Relaxed structures: I4/mmm BaO2(110) on P4/nmm LaOBr(001)

4 cells of BaO2(110) on 4 of LaOBr(001), with [1-11] along [100]; the film is strained by −1.5% and −4.6% in the plane and +2.0% along its normal. The learned potential PET-MAD placed the film on the substrate, for up to three pairs of terminations. DFT then relaxed up to 6 Å on each side of the interface, with the rest of the substrate held and the rest of the film rigid, and the same atoms of each slab alone.

The interface (28 Ba, 24 Br, 24 La and 80 O atoms), relaxed in r2SCAN+rVV10:
156
Lattice="4.1433 0 0 0 16.5732 0 0 0 53.76" pbc="T T F"
Br 2.07 0.003 6.837
Br 2.07 4.146 6.837
Br 2.07 8.29 6.837
Br 2.07 12.433 6.837
La 0.003 2.072 8.425
La 0.003 6.215 8.425
La 0.003 10.358 8.425
La 0.003 14.502 8.425
O 0.007 0.002 9.622
O 2.076 2.072 9.62
O 0.007 4.145 9.622
O 2.076 6.216 9.62
O 0.007 8.289 9.622
O 2.076 10.359 9.62
O 0.007 12.432 9.622
O 2.076 14.502 9.62
La 2.073 0.003 10.823
La 2.073 4.146 10.823
La 2.073 8.289 10.823
La 2.073 12.432 10.823
Br 0 2.072 12.314
Br 0 6.215 12.314
Br 0 10.358 12.314
Br 0 14.502 12.314
Br 2.072 0 14.34
Br 2.072 4.143 14.34
Br 2.072 8.287 14.34
Br 2.072 12.43 14.34
La 0 2.072 15.833
La 0 6.215 15.833
La 0 10.358 15.833
La 0 14.502 15.833
O 0 0 17.027
O 2.072 2.072 17.027
O 0 4.143 17.027
O 2.072 6.215 17.027
O 0 8.287 17.027
O 2.072 10.358 17.027
O 0 12.43 17.027
O 2.072 14.502 17.027
La 2.072 0 18.222
La 2.072 4.143 18.222
La 2.072 8.287 18.222
La 2.072 12.43 18.222
Br 0 2.072 19.715
Br 0 6.215 19.715
Br 0 10.358 19.715
Br 0 14.502 19.715
Br 2.072 0 21.741
Br 2.072 4.143 21.741
Br 2.072 8.287 21.741
Br 2.072 12.43 21.741
La 0.001 2.073 23.248
La 0 6.211 23.239
La 4.142 10.354 23.22
La 0.001 14.511 23.229
O 0.001 0.008 24.439
O 2.074 2.076 24.446
O 0 4.145 24.446
O 2.07 6.21 24.439
O 4.143 8.281 24.424
O 2.069 10.354 24.413
O 0 12.43 24.405
O 2.074 14.509 24.42
La 2.074 -0.001 25.638
La 2.072 4.146 25.636
La 2.071 8.289 25.615
La 2.071 12.428 25.596
Br 4.139 10.367 27.117
Br 0.003 14.478 27.116
Br 4.139 2.07 27.212
Br 0.007 6.233 27.212
O 2.514 16.218 30.185
O 1.599 8.778 30.265
Ba 1.543 2.135 30.425
O 3.533 3.775 30.413
O 0.575 4.642 30.436
Ba 2.566 6.284 30.429
O 1.468 12.048 30.445
O 3.659 0.497 30.545
O 0.441 7.916 30.536
Ba 3.605 10.421 30.46
O 2.639 12.943 30.461
Ba 0.502 14.572 30.453
Ba 3.082 0.07 33.148
O 0.943 1.693 33.113
O 2.118 2.574 33.138
Ba 4.123 4.208 33.118
O 1.985 5.842 33.138
O 3.161 6.722 33.118
Ba 1.021 8.347 33.145
O 3.015 9.979 33.134
O 0.049 10.857 33.14
Ba 2.051 12.495 33.129
O 4.056 14.136 33.136
O 1.09 15.014 33.131
O 3.687 0.494 35.868
Ba 1.534 2.138 35.87
O 3.522 3.783 35.872
O 0.58 4.638 35.868
Ba 2.57 6.281 35.87
O 0.414 7.926 35.872
O 1.615 8.781 35.868
Ba 3.606 10.425 35.87
O 1.45 12.069 35.872
O 2.651 12.924 35.868
Ba 0.498 14.568 35.87
O 2.486 16.212 35.872
Ba 3.088 0.067 38.603
O 0.932 1.711 38.605
O 2.133 2.566 38.602
Ba 4.123 4.21 38.603
O 1.968 5.854 38.605
O 3.169 6.709 38.602
Ba 1.016 8.353 38.603
O 3.004 9.998 38.605
O 0.062 10.852 38.602
Ba 2.052 12.496 38.603
O 4.039 14.141 38.605
O 1.097 14.996 38.602
O 3.687 0.494 41.335
Ba 1.534 2.138 41.337
O 3.522 3.783 41.338
O 0.58 4.638 41.335
Ba 2.57 6.281 41.337
O 0.414 7.926 41.338
O 1.615 8.781 41.335
Ba 3.606 10.425 41.337
O 1.45 12.069 41.338
O 2.651 12.924 41.335
Ba 0.498 14.568 41.337
O 2.486 16.212 41.338
Ba 3.084 0.067 44.064
O 0.942 1.697 44.093
O 2.117 2.586 44.096
Ba 4.119 4.21 44.064
O 1.978 5.84 44.093
O 3.153 6.729 44.096
Ba 1.012 8.353 44.064
O 3.014 9.983 44.093
O 0.046 10.873 44.096
Ba 2.048 12.497 44.064
O 4.049 14.127 44.093
O 1.082 15.016 44.096
O 3.667 0.517 46.742
O 3.535 3.767 46.746
O 0.559 4.661 46.742
O 0.428 7.91 46.746
O 1.595 8.804 46.742
O 1.464 12.054 46.746
O 2.631 12.947 46.742
O 2.5 16.197 46.746
Ba 1.531 2.14 46.766
Ba 2.567 6.283 46.766
Ba 3.603 10.427 46.766
Ba 0.495 14.57 46.766

The strained slab of I4/mmm BaO2(110) alone (28 Ba and 56 O atoms), relaxed in r2SCAN+rVV10:
84
Lattice="4.1433 0 0 0 16.5732 0 0 0 30.24" pbc="T T F"
O 3.675 0.522 6.974
Ba 1.536 2.148 6.971
O 3.539 3.773 6.969
O 0.568 4.665 6.974
Ba 2.572 6.291 6.971
O 0.432 7.916 6.97
O 1.603 8.809 6.973
Ba 3.608 10.434 6.972
O 1.468 12.06 6.969
O 2.639 12.952 6.974
Ba 0.5 14.578 6.972
O 2.503 16.203 6.968
O 0.947 1.707 9.647
O 2.123 2.587 9.648
O 1.983 5.85 9.649
O 3.159 6.73 9.645
O 3.019 9.993 9.648
O 0.052 10.874 9.647
O 4.055 14.137 9.647
O 1.087 15.017 9.648
Ba 3.089 0.075 9.655
Ba 4.125 4.218 9.655
Ba 1.018 8.361 9.655
Ba 2.053 12.505 9.656
O 3.692 0.502 12.387
Ba 1.539 2.146 12.388
O 3.526 3.79 12.39
O 0.584 4.645 12.387
Ba 2.574 6.289 12.388
O 0.419 7.934 12.39
O 1.62 8.789 12.387
Ba 3.61 10.432 12.388
O 1.454 12.077 12.39
O 2.656 12.932 12.387
Ba 0.503 14.576 12.388
O 2.49 16.22 12.39
Ba 3.092 0.074 15.122
O 0.936 1.719 15.123
O 2.138 2.574 15.12
Ba 4.128 4.217 15.122
O 1.972 5.862 15.123
O 3.174 6.717 15.12
Ba 1.021 8.361 15.122
O 3.008 10.005 15.123
O 0.066 10.86 15.12
Ba 2.057 12.504 15.122
O 4.044 14.149 15.123
O 1.102 15.004 15.12
O 3.692 0.502 17.853
Ba 1.539 2.146 17.855
O 3.526 3.79 17.857
O 0.584 4.645 17.853
Ba 2.574 6.289 17.855
O 0.419 7.934 17.857
O 1.62 8.789 17.853
Ba 3.61 10.432 17.855
O 1.454 12.077 17.857
O 2.656 12.932 17.853
Ba 0.503 14.576 17.855
O 2.49 16.22 17.857
Ba 3.088 0.075 20.582
O 0.946 1.704 20.611
O 2.122 2.594 20.614
Ba 4.124 4.218 20.582
O 1.982 5.848 20.611
O 3.158 6.737 20.614
Ba 1.016 8.361 20.582
O 3.018 9.991 20.611
O 0.05 10.88 20.614
Ba 2.052 12.504 20.582
O 4.054 14.134 20.611
O 1.086 15.024 20.614
O 3.671 0.525 23.26
Ba 1.536 2.148 23.285
O 3.54 3.775 23.265
O 0.564 4.668 23.26
Ba 2.572 6.291 23.285
O 0.433 7.918 23.265
O 1.599 8.812 23.26
Ba 3.607 10.434 23.285
O 1.468 12.061 23.265
O 2.635 12.955 23.26
Ba 0.5 14.578 23.285
O 2.504 16.205 23.265
